Relaxed structures from a DFT study of CoCp(CO)2 adsorbed on bare NiAl(110)

They can include metastable forms and reference structures, such as a clean host or a free molecule. Learned potentials proposed many of the starting structures, and made any amorphous part.

A slab (Al32C7CoH5Ni32O2), relaxed in r2SCAN+rVV10 with the first 32 atoms held:
79
Lattice="11.4299 0 0 -5.7149 8.0822 0 0 0 27" pbc="T T F"
Al 1.429 0 5
Al 4.286 0 5
Al 7.144 0 5
Al 10.001 0 5
Ni 0 2.021 5
Ni 2.857 2.021 5
Ni 5.715 2.021 5
Ni 8.572 2.021 5
Al -1.429 4.041 5
Al 1.429 4.041 5
Al 4.286 4.041 5
Al 7.144 4.041 5
Ni -2.857 6.062 5
Ni 0 6.062 5
Ni 2.857 6.062 5
Ni 5.715 6.062 5
Ni 0 0 7.021
Ni 2.857 0 7.021
Ni 5.715 0 7.021
Ni 8.572 0 7.021
Al -1.429 2.021 7.021
Al 1.429 2.021 7.021
Al 4.286 2.021 7.021
Al 7.144 2.021 7.021
Ni -2.857 4.041 7.021
Ni 0 4.041 7.021
Ni 2.857 4.041 7.021
Ni 5.715 4.041 7.021
Al -4.286 6.062 7.021
Al -1.429 6.062 7.021
Al 1.429 6.062 7.021
Al 4.286 6.062 7.021
Ni 5.718 2.009 9.004
Ni 8.568 2.009 9.001
Al 7.144 4.026 9.031
Ni -2.856 6.035 8.997
Ni -0.006 6.028 9.021
Ni 2.858 6.027 9.024
Ni 5.715 6.033 8.996
Al -4.286 8.063 9.032
Al -1.425 8.069 9.005
Al 1.428 8.073 9.019
Al 4.281 8.068 9.006
Ni 0.005 2.023 9.059
Ni 2.852 2.023 9.066
Al -1.41 4.022 9.092
Al 1.428 4.021 9.102
Al 4.267 4.021 9.089
Ni -2.828 8.042 10.91
Ni 5.682 8.037 10.91
Ni -0.017 8.057 10.918
Ni 2.873 8.054 10.921
Ni 5.755 4.014 10.953
Ni 8.533 4.01 10.954
Al 1.422 6.114 11.029
Al 1.426 1.923 11.131
Al 4.332 1.975 11.103
Al 7.141 1.975 11.142
Al 9.956 1.976 11.099
Al 4.314 6.047 11.099
Al 7.149 6.049 11.146
Al -1.461 6.054 11.104
Ni -0.03 4.016 11.233
Ni 2.885 4.008 11.224
C 0.065 4.544 13.022
C 2.785 4.539 13.015
Co 1.426 3.243 13.233
H 0.212 0.573 13.567
H 2.892 0.733 13.692
O -0.487 5.259 13.786
O 3.32 5.281 13.766
C 0.779 1.35 14.06
C 2.195 1.433 14.131
C 0.242 2.458 14.77
C 2.527 2.588 14.891
H -0.807 2.692 14.871
H 3.526 2.939 15.098
C 1.323 3.224 15.295
H 1.24 4.144 15.853

A slab (Al32C7CoH5Ni32O2), relaxed in r2SCAN+rVV10 with the first 32 atoms held:
79
Lattice="11.4299 0 0 -5.7149 8.0822 0 0 0 27" pbc="T T F"
Al 1.429 0 5
Al 4.286 0 5
Al 7.144 0 5
Al 10.001 0 5
Ni 0 2.021 5
Ni 2.857 2.021 5
Ni 5.715 2.021 5
Ni 8.572 2.021 5
Al -1.429 4.041 5
Al 1.429 4.041 5
Al 4.286 4.041 5
Al 7.144 4.041 5
Ni -2.857 6.062 5
Ni 0 6.062 5
Ni 2.857 6.062 5
Ni 5.715 6.062 5
Ni 0 0 7.021
Ni 2.857 0 7.021
Ni 5.715 0 7.021
Ni 8.572 0 7.021
Al -1.429 2.021 7.021
Al 1.429 2.021 7.021
Al 4.286 2.021 7.021
Al 7.144 2.021 7.021
Ni -2.857 4.041 7.021
Ni 0 4.041 7.021
Ni 2.857 4.041 7.021
Ni 5.715 4.041 7.021
Al -4.286 6.062 7.021
Al -1.429 6.062 7.021
Al 1.429 6.062 7.021
Al 4.286 6.062 7.021
Ni 5.734 2 8.993
Ni 8.577 2.009 9.008
Al 7.153 4.025 9.023
Ni -2.867 6.039 9.004
Ni -0.025 6.036 9.009
Ni 5.709 6.036 9.03
Al -4.294 8.065 9.034
Al -1.435 8.074 9.005
Al 1.435 8.067 9.01
Al 4.288 8.07 9.016
Ni -0.003 2.023 9.062
Ni 2.835 2.029 9.063
Al -1.412 4.023 9.096
Al 1.409 4.03 9.061
Al 4.292 4.016 9.053
Ni 2.9 6.02 9.074
Ni 5.763 4.012 10.925
Ni -2.847 8.042 10.916
Ni 5.684 8.037 10.932
Ni -0.017 8.06 10.903
Ni 2.874 8.055 10.913
Ni 2.887 3.962 11.038
Ni 8.534 4.009 10.957
Al 1.399 6.118 10.99
Al 4.337 1.964 11.073
Al 7.141 1.973 11.14
Al 9.963 1.976 11.124
Al -1.465 6.057 11.1
Al 1.418 1.926 11.157
Ni -0.011 4.029 11.243
Al 7.145 6.046 11.158
Al 4.312 6.057 11.316
C 2.921 4.664 12.724
C 0.145 4.641 12.99
Co 1.648 3.449 13.222
O 3.652 5.537 13.203
H 3.23 1.033 13.738
H 0.559 0.758 13.764
O -0.41 5.326 13.779
C 1.114 1.584 14.185
C 2.529 1.728 14.178
C 2.849 2.943 14.843
C 0.567 2.703 14.866
H -0.484 2.899 15.011
H 3.841 3.347 14.976
C 1.635 3.552 15.275
H 1.538 4.494 15.79

A slab (Al32C7CoH5Ni32O2), relaxed in r2SCAN+rVV10 with the first 32 atoms held:
79
Lattice="11.4299 0 0 -5.7149 8.0822 0 0 0 27" pbc="T T F"
Al 1.429 0 5
Al 4.286 0 5
Al 7.144 0 5
Al 10.001 0 5
Ni 0 2.021 5
Ni 2.857 2.021 5
Ni 5.715 2.021 5
Ni 8.572 2.021 5
Al -1.429 4.041 5
Al 1.429 4.041 5
Al 4.286 4.041 5
Al 7.144 4.041 5
Ni -2.857 6.062 5
Ni 0 6.062 5
Ni 2.857 6.062 5
Ni 5.715 6.062 5
Ni 0 0 7.021
Ni 2.857 0 7.021
Ni 5.715 0 7.021
Ni 8.572 0 7.021
Al -1.429 2.021 7.021
Al 1.429 2.021 7.021
Al 4.286 2.021 7.021
Al 7.144 2.021 7.021
Ni -2.857 4.041 7.021
Ni 0 4.041 7.021
Ni 2.857 4.041 7.021
Ni 5.715 4.041 7.021
Al -4.286 6.062 7.021
Al -1.429 6.062 7.021
Al 1.429 6.062 7.021
Al 4.286 6.062 7.021
Ni -0.005 2.009 9.008
Ni 2.836 2 8.989
Al 1.42 4.027 9.022
Ni -2.835 6.037 9.012
Ni 0.011 6.039 9.003
Ni 2.862 6.041 9.034
Al -4.294 8.066 9.01
Al -1.422 8.076 9.007
Al 1.435 8.069 9.032
Al 4.282 8.073 9.014
Ni 5.737 2.032 9.059
Ni 8.573 2.027 9.072
Al -1.443 4.023 9.091
Al 4.28 4.018 9.055
Al 7.163 4.032 9.06
Ni 5.668 6.022 9.073
Ni 2.809 4.011 10.925
Ni -0.014 8.042 10.917
Ni 2.882 8.045 10.932
Ni -2.84 8.061 10.908
Ni 5.698 8.059 10.907
Ni 0.042 4.014 10.956
Ni 5.689 3.978 11.041
Al -4.266 6.119 10.99
Al -1.389 1.976 11.127
Al 1.425 1.974 11.14
Al 4.237 1.971 11.066
Al -1.395 6.054 11.096
Al 7.15 1.931 11.157
Ni -2.841 4.028 11.23
Al 1.432 6.051 11.161
Al 4.255 6.069 11.32
C 5.666 4.69 12.728
C -2.986 4.635 12.978
Co 6.921 3.459 13.219
O 4.913 5.542 13.209
H 5.474 0.941 13.671
H 8.153 0.851 13.828
O -2.446 5.335 13.765
C 6.104 1.684 14.14
C 7.523 1.637 14.219
C 5.669 2.878 14.775
C 7.957 2.792 14.922
H 4.646 3.215 14.852
H 8.983 3.058 15.121
C 6.817 3.569 15.266
H 6.822 4.517 15.781

A slab (Al32C7CoH5Ni32O2), relaxed in r2SCAN+rVV10 with the first 32 atoms held:
79
Lattice="11.4299 0 0 -5.7149 8.0822 0 0 0 27" pbc="T T F"
Al 1.429 0 5
Al 4.286 0 5
Al 7.144 0 5
Al 10.001 0 5
Ni 0 2.021 5
Ni 2.857 2.021 5
Ni 5.715 2.021 5
Ni 8.572 2.021 5
Al -1.429 4.041 5
Al 1.429 4.041 5
Al 4.286 4.041 5
Al 7.144 4.041 5
Ni -2.857 6.062 5
Ni 0 6.062 5
Ni 2.857 6.062 5
Ni 5.715 6.062 5
Ni 0 0 7.021
Ni 2.857 0 7.021
Ni 5.715 0 7.021
Ni 8.572 0 7.021
Al -1.429 2.021 7.021
Al 1.429 2.021 7.021
Al 4.286 2.021 7.021
Al 7.144 2.021 7.021
Ni -2.857 4.041 7.021
Ni 0 4.041 7.021
Ni 2.857 4.041 7.021
Ni 5.715 4.041 7.021
Al -4.286 6.062 7.021
Al -1.429 6.062 7.021
Al 1.429 6.062 7.021
Al 4.286 6.062 7.021
Ni 0.023 1.997 9.012
Ni 2.869 1.998 9.004
Ni 5.72 2.001 9.034
Al -1.436 4.026 9.01
Al 1.435 4.035 9.007
Al 4.293 4.028 9.032
Al 7.14 4.032 9.014
Ni -0.021 6.041 8.989
Ni -2.862 6.051 9.008
Al -1.438 8.069 9.022
Ni 8.525 1.981 9.073
Ni 2.879 6.074 9.059
Ni 5.715 6.068 9.072
Al -4.301 8.065 9.091
Al 1.422 8.059 9.055
Al 4.306 8.074 9.06
Ni 0.017 4.021 10.908
Ni 2.844 4.002 10.917
Ni 5.739 4.005 10.932
Ni 8.556 4.019 10.907
Ni -0.049 8.053 10.925
Al -1.409 2.079 10.99
Ni 2.831 8.02 11.041
Ni -2.816 8.056 10.955
Al 1.463 2.014 11.096
Al -4.246 6.018 11.127
Al -1.432 6.016 11.14
Al 1.38 6.013 11.067
Al 4.29 2.01 11.161
Al 4.293 5.973 11.158
Ni -5.699 8.07 11.23
Al 7.112 2.029 11.319
C 8.523 0.651 12.727
C -0.128 0.597 12.977
O 7.77 1.502 13.209
Co 4.064 7.503 13.219
H 2.622 4.982 13.672
O 0.412 1.298 13.763
H 5.301 4.899 13.833
C 3.25 5.727 14.141
C 4.668 5.683 14.222
C 2.811 6.921 14.774
H 1.787 7.255 14.849
C 5.099 6.84 14.924
H 6.124 7.109 15.125
C 3.957 7.615 15.266
H 9.674 0.482 15.78

A slab (Al32C7CoH5Ni32O2), relaxed in rev-vdW-DF2 with the first 32 atoms held:
79
Lattice="11.5225 0 0 -5.7612 8.1476 0 0 0 27.2187" pbc="T T F"
Al 1.441 0 5.04
Al 4.321 0 5.04
Al 7.202 0 5.04
Al 10.082 0 5.04
Ni 0 2.037 5.04
Ni 2.88 2.037 5.04
Ni 5.761 2.037 5.04
Ni 8.641 2.037 5.04
Al -1.441 4.074 5.04
Al 1.441 4.074 5.04
Al 4.321 4.074 5.04
Al 7.202 4.074 5.04
Ni -2.88 6.111 5.04
Ni 0 6.111 5.04
Ni 2.88 6.111 5.04
Ni 5.761 6.111 5.04
Ni 0 0 7.078
Ni 2.88 0 7.078
Ni 5.761 0 7.078
Ni 8.641 0 7.078
Al -1.441 2.037 7.078
Al 1.441 2.037 7.078
Al 4.321 2.037 7.078
Al 7.202 2.037 7.078
Ni -2.88 4.074 7.078
Ni 0 4.074 7.078
Ni 2.88 4.074 7.078
Ni 5.761 4.074 7.078
Al -4.321 6.111 7.078
Al -1.441 6.111 7.078
Al 1.441 6.111 7.078
Al 4.321 6.111 7.078
Ni 0.006 2.042 9.134
Ni 2.872 2.042 9.143
Ni 5.762 2.026 9.072
Ni 8.639 2.027 9.07
Al 7.202 4.059 9.106
Ni -2.877 6.084 9.065
Ni -0.002 6.075 9.091
Ni 2.878 6.072 9.095
Ni 5.759 6.08 9.064
Al -4.322 8.126 9.104
Al -1.436 8.135 9.079
Al 1.44 8.141 9.094
Al 4.314 8.134 9.08
Al -1.419 4.055 9.168
Al 1.438 4.052 9.183
Al 4.301 4.053 9.164
Ni 5.801 4.046 11.044
Ni 8.602 4.042 11.045
Ni -2.853 8.104 10.997
Ni -0.017 8.123 11.009
Ni 2.896 8.12 11.014
Ni 5.73 8.099 10.998
Al 1.433 6.163 11.128
Al 1.436 1.935 11.231
Al 4.368 1.991 11.204
Al 7.199 1.992 11.244
Al 10.036 1.992 11.199
Al -1.474 6.103 11.203
Al 4.35 6.096 11.197
Al 7.206 6.097 11.25
Ni 2.912 4.041 11.319
Ni -0.034 4.05 11.331
C 0.078 4.572 13.143
C 2.805 4.557 13.134
Co 1.437 3.261 13.341
H 0.14 0.612 13.687
H 2.84 0.679 13.748
O -0.476 5.297 13.907
O 3.352 5.3 13.887
C 0.749 1.37 14.177
C 2.174 1.405 14.211
C 0.266 2.49 14.916
C 2.566 2.546 14.974
H -0.779 2.756 15.055
H 3.589 2.861 15.163
C 1.389 3.219 15.418
H 1.352 4.139 15.996

A slab (Al32C7CoH5Ni32O2), relaxed in vdW-DF2 with the first 32 atoms held:
79
Lattice="11.7522 0 0 -5.8761 8.3101 0 0 0 27.7614" pbc="T T F"
Al 1.469 0 5.141
Al 4.407 0 5.141
Al 7.346 0 5.141
Al 10.283 0 5.141
Ni 0 2.078 5.141
Ni 2.938 2.078 5.141
Ni 5.876 2.078 5.141
Ni 8.814 2.078 5.141
Al -1.469 4.155 5.141
Al 1.469 4.155 5.141
Al 4.407 4.155 5.141
Al 7.346 4.155 5.141
Ni -2.938 6.233 5.141
Ni 0 6.233 5.141
Ni 2.938 6.233 5.141
Ni 5.876 6.233 5.141
Ni 0 0 7.219
Ni 2.938 0 7.219
Ni 5.876 0 7.219
Ni 8.814 0 7.219
Al -1.469 2.078 7.219
Al 1.469 2.078 7.219
Al 4.407 2.078 7.219
Al 7.346 2.078 7.219
Ni -2.938 4.155 7.219
Ni 0 4.155 7.219
Ni 2.938 4.155 7.219
Ni 5.876 4.155 7.219
Al -4.407 6.233 7.219
Al -1.469 6.233 7.219
Al 1.469 6.233 7.219
Al 4.407 6.233 7.219
Ni 5.872 2.071 9.24
Ni 8.818 2.073 9.237
Ni -2.924 6.2 9.233
Ni 0.01 6.198 9.246
Ni 5.863 6.194 9.231
Ni 0.012 2.087 9.31
Ni 2.921 2.086 9.32
Al 7.346 4.14 9.297
Ni 2.925 6.192 9.252
Al -4.409 8.28 9.293
Al -1.462 8.296 9.27
Al 1.47 8.309 9.285
Al 4.398 8.295 9.27
Al -1.433 4.136 9.376
Al 1.466 4.132 9.414
Al 4.372 4.131 9.371
Ni -2.913 8.259 11.228
Ni -0.01 8.28 11.246
Ni 5.846 8.254 11.228
Ni 5.916 4.125 11.278
Ni 8.773 4.12 11.28
Ni 2.947 8.275 11.252
Al 4.465 2.019 11.429
Al 10.227 2.022 11.425
Al -1.496 6.221 11.415
Al 4.43 6.214 11.408
Al 1.46 6.275 11.357
Al 1.463 1.966 11.472
Al 7.342 2.031 11.479
Al 7.35 6.212 11.48
Ni 2.982 4.094 11.636
Ni -0.046 4.111 11.654
C 0.074 4.511 13.561
C 2.879 4.477 13.553
Co 1.464 3.18 13.735
H 2.738 0.445 14.127
H 0.043 0.527 14.171
O -0.494 5.212 14.332
O 3.465 5.172 14.315
C 2.134 1.186 14.626
C 0.707 1.229 14.651
C 2.62 2.287 15.394
C 0.316 2.355 15.436
H 3.657 2.535 15.555
H -0.698 2.665 15.633
C 1.497 3.016 15.898
H 1.534 3.906 16.505
